Relaxed structures: Pm-3m ScPt(111) on R-3m Cs2O(0001)

3 cells of ScPt(111) on 4 of Cs2O(0001), with [11-2] along [1-210]; the film is strained by +3.4% and +3.4% in the plane and −2.4% along its normal. The learned potential PET-MAD placed the film on the substrate, for up to three pairs of terminations. DFT then relaxed up to 6 Å on each side of the interface, with the rest of the substrate held and the rest of the film rigid, and the same atoms of each slab alone.

The interface (24 Cs, 12 O, 21 Pt and 21 Sc atoms), relaxed in r2SCAN+rVV10:
78
Lattice="8.3093 0 0 -4.1547 7.1961 0 0 0 44.8" pbc="T T F"
Cs 0.005 0.002 7.299
Cs 4.16 0.002 7.299
Cs -2.072 3.6 7.299
Cs 2.083 3.6 7.299
O -0.001 2.414 8.849
O 4.153 2.414 8.849
O -2.079 6.012 8.849
O 2.076 6.012 8.849
Cs 2.085 1.201 10.316
Cs 6.239 1.201 10.316
Cs 0.007 4.799 10.316
Cs 4.162 4.799 10.316
Cs 0 2.399 13.631
Cs 4.155 2.399 13.631
Cs -2.077 5.997 13.631
Cs 2.077 5.997 13.631
O 2.077 1.199 15.148
O 6.232 1.199 15.148
O 0 4.797 15.148
O 4.155 4.797 15.148
Cs 0 0 16.665
Cs 4.155 0 16.665
Cs -2.077 3.598 16.665
Cs 2.077 3.598 16.665
Cs 2.079 1.191 19.908
Cs 6.265 1.227 19.924
Cs 4.174 4.746 19.922
Cs -0.042 4.8 19.924
O 4.162 0.008 21.303
O 2.069 3.585 21.304
O -4.137 7.175 21.305
O -2.071 3.587 21.398
Cs 2.082 5.995 22.851
Cs 4.176 2.31 22.989
Cs 0.063 2.452 22.993
Cs -2.156 6 22.99
Pt 2.064 1.116 26.069
Pt 6.217 3.515 26.073
Pt 2.063 5.906 26.119
Sc 7.603 1.116 26.622
Sc 3.451 3.514 26.623
Sc -0.706 5.914 26.62
Pt 4.838 1.111 27.628
Pt 0.682 3.518 27.624
Pt 4.828 5.917 27.625
Sc 2.076 1.134 28.529
Sc 6.231 3.533 28.53
Sc 2.075 5.932 28.564
Pt -0.665 1.183 29.385
Pt 3.49 3.552 29.387
Pt -0.693 5.961 29.385
Sc 4.845 1.137 30.315
Sc 0.692 3.534 30.313
Sc 4.847 5.934 30.314
Pt 2.065 1.118 31.251
Pt 6.22 3.517 31.251
Pt 2.065 5.916 31.251
Sc 7.605 1.118 32.175
Sc 3.45 3.517 32.175
Sc -0.705 5.916 32.175
Pt 4.832 1.117 33.134
Pt 0.678 3.516 33.134
Pt 4.832 5.914 33.134
Sc 2.063 1.116 33.992
Sc 6.218 3.515 33.992
Sc 2.063 5.914 33.992
Pt 7.593 1.113 34.916
Pt 3.438 3.512 34.916
Pt -0.717 5.911 34.916
Sc 4.826 1.118 35.863
Sc 0.671 3.516 35.863
Sc 4.826 5.915 35.863
Pt 2.052 1.12 36.672
Pt 6.206 3.518 36.672
Pt 2.052 5.917 36.672
Sc 7.591 1.122 37.516
Sc 3.437 3.521 37.516
Sc -0.718 5.919 37.516

The strained slab of Pm-3m ScPt(111) alone (21 Pt and 21 Sc atoms), relaxed in r2SCAN+rVV10:
42
Lattice="8.3093 0 0 -4.1547 7.1961 0 0 0 25.6" pbc="T T F"
Pt 2.075 1.13 7.112
Pt 6.229 3.528 7.111
Pt 2.074 5.927 7.112
Sc 7.613 1.128 7.592
Sc 3.458 3.527 7.592
Sc -0.697 5.926 7.592
Pt 4.843 1.129 8.633
Pt 0.689 3.528 8.633
Pt 4.843 5.927 8.633
Sc 2.083 1.145 9.542
Sc 6.238 3.544 9.542
Sc 2.083 5.942 9.542
Pt -0.671 1.174 10.392
Pt 3.485 3.572 10.392
Pt -0.671 5.97 10.392
Sc 4.856 1.148 11.316
Sc 0.701 3.546 11.316
Sc 4.856 5.945 11.316
Pt 2.08 1.134 12.253
Pt 6.234 3.533 12.253
Pt 2.08 5.932 12.253
Sc 7.619 1.134 13.178
Sc 3.465 3.533 13.178
Sc -0.69 5.932 13.178
Pt 4.847 1.133 14.137
Pt 0.693 3.532 14.137
Pt 4.847 5.931 14.137
Sc 2.077 1.133 14.994
Sc 6.232 3.531 14.994
Sc 2.077 5.93 14.994
Pt 7.607 1.13 15.919
Pt 3.453 3.528 15.919
Pt -0.702 5.927 15.919
Sc 4.84 1.134 16.866
Sc 0.686 3.533 16.866
Sc 4.84 5.931 16.866
Pt 2.066 1.136 17.675
Pt 6.221 3.535 17.675
Pt 2.066 5.933 17.675
Sc 7.606 1.138 18.519
Sc 3.451 3.537 18.519
Sc -0.703 5.935 18.519

The interface (24 Cs, 12 O, 21 Pt and 21 Sc atoms), relaxed in r2SCAN+rVV10:
78
Lattice="8.3093 0 0 -4.1547 7.1961 0 0 0 44.8" pbc="T T F"
Cs 0.005 0.002 7.298
Cs 4.16 0.002 7.298
Cs -2.072 3.6 7.298
Cs 2.083 3.6 7.298
O -0.001 2.414 8.848
O 4.153 2.414 8.848
O -2.079 6.012 8.848
O 2.076 6.012 8.848
Cs 2.085 1.201 10.315
Cs 6.239 1.201 10.315
Cs 0.007 4.799 10.315
Cs 4.162 4.799 10.315
Cs 0 2.399 13.63
Cs 4.155 2.399 13.63
Cs -2.077 5.997 13.63
Cs 2.077 5.997 13.63
O 2.077 1.199 15.147
O 6.232 1.199 15.147
O 0 4.797 15.147
O 4.155 4.797 15.147
Cs 0 0 16.664
Cs 4.155 0 16.664
Cs -2.077 3.598 16.664
Cs 2.077 3.598 16.664
Cs 2.089 1.223 19.939
Cs 6.279 1.165 19.932
Cs -0.066 4.783 19.914
Cs 4.134 4.866 19.923
O 2.071 3.652 21.341
O 0.012 7.194 21.332
O 6.134 3.561 21.368
O 0.044 0.025 21.524
Cs 0.015 2.429 22.937
Cs 4.228 2.459 22.898
Cs 1.982 5.963 22.925
Cs -2.106 6.043 22.959
Sc 3.213 2.109 26.133
Sc -0.919 4.532 26.134
Sc 3.245 6.909 26.129
Pt 0.464 2.118 26.966
Pt 4.621 4.527 26.965
Pt 0.46 6.917 26.965
Sc 6.003 2.127 27.793
Sc 1.854 4.53 27.804
Sc -2.3 6.923 27.815
Pt 3.248 2.133 28.703
Pt -0.929 4.493 28.702
Pt 3.219 6.919 28.697
Sc 0.467 2.122 29.65
Sc 4.619 4.521 29.653
Sc 0.462 6.917 29.652
Pt 6.019 2.14 30.547
Pt 1.867 4.545 30.549
Pt -2.298 6.941 30.551
Sc 3.225 2.106 31.473
Sc -0.929 4.505 31.473
Sc 3.225 6.904 31.473
Pt 0.456 2.106 32.397
Pt 4.61 4.505 32.397
Pt 0.456 6.904 32.397
Sc 5.986 2.103 33.309
Sc 1.832 4.502 33.309
Sc -2.323 6.9 33.309
Pt 3.205 2.103 34.309
Pt -0.949 4.502 34.309
Pt 3.205 6.901 34.309
Sc 0.438 2.101 35.123
Sc 4.593 4.5 35.123
Sc 0.438 6.898 35.123
Pt 5.973 2.1 35.991
Pt 1.819 4.499 35.991
Pt -2.336 6.897 35.991
Sc 3.207 2.102 37.092
Sc -0.947 4.5 37.092
Sc 3.208 6.899 37.092
Pt 0.433 2.104 37.564
Pt 4.588 4.503 37.564
Pt 0.433 6.901 37.564

The strained slab of Pm-3m ScPt(111) alone (21 Pt and 21 Sc atoms), relaxed in r2SCAN+rVV10:
42
Lattice="8.3093 0 0 -4.1547 7.1961 0 0 0 25.6" pbc="T T F"
Sc 3.254 2.155 7.055
Sc -0.901 4.554 7.055
Sc 3.254 6.952 7.055
Pt 0.486 2.158 7.943
Pt 4.64 4.556 7.943
Pt 0.486 6.955 7.943
Sc 6.029 2.165 8.761
Sc 1.874 4.563 8.761
Sc -2.28 6.962 8.761
Pt 3.262 2.168 9.627
Pt -0.893 4.567 9.627
Pt 3.262 6.966 9.627
Sc 0.483 2.153 10.611
Sc 4.638 4.552 10.611
Sc 0.483 6.95 10.611
Pt 6.023 2.155 11.517
Pt 1.868 4.553 11.517
Pt -2.286 6.952 11.517
Sc 3.243 2.135 12.424
Sc -0.912 4.534 12.424
Sc 3.243 6.933 12.424
Pt 0.473 2.135 13.348
Pt 4.627 4.534 13.348
Pt 0.473 6.933 13.348
Sc 6.003 2.132 14.26
Sc 1.849 4.531 14.26
Sc -2.306 6.93 14.26
Pt 3.222 2.132 15.26
Pt -0.932 4.531 15.26
Pt 3.222 6.93 15.26
Sc 0.455 2.13 16.074
Sc 4.61 4.529 16.074
Sc 0.455 6.928 16.074
Pt 5.99 2.129 16.942
Pt 1.836 4.528 16.942
Pt -2.319 6.926 16.942
Sc 3.225 2.131 18.043
Sc -0.93 4.53 18.043
Sc 3.224 6.928 18.043
Pt 0.45 2.133 18.515
Pt 4.605 4.532 18.515
Pt 0.45 6.93 18.515
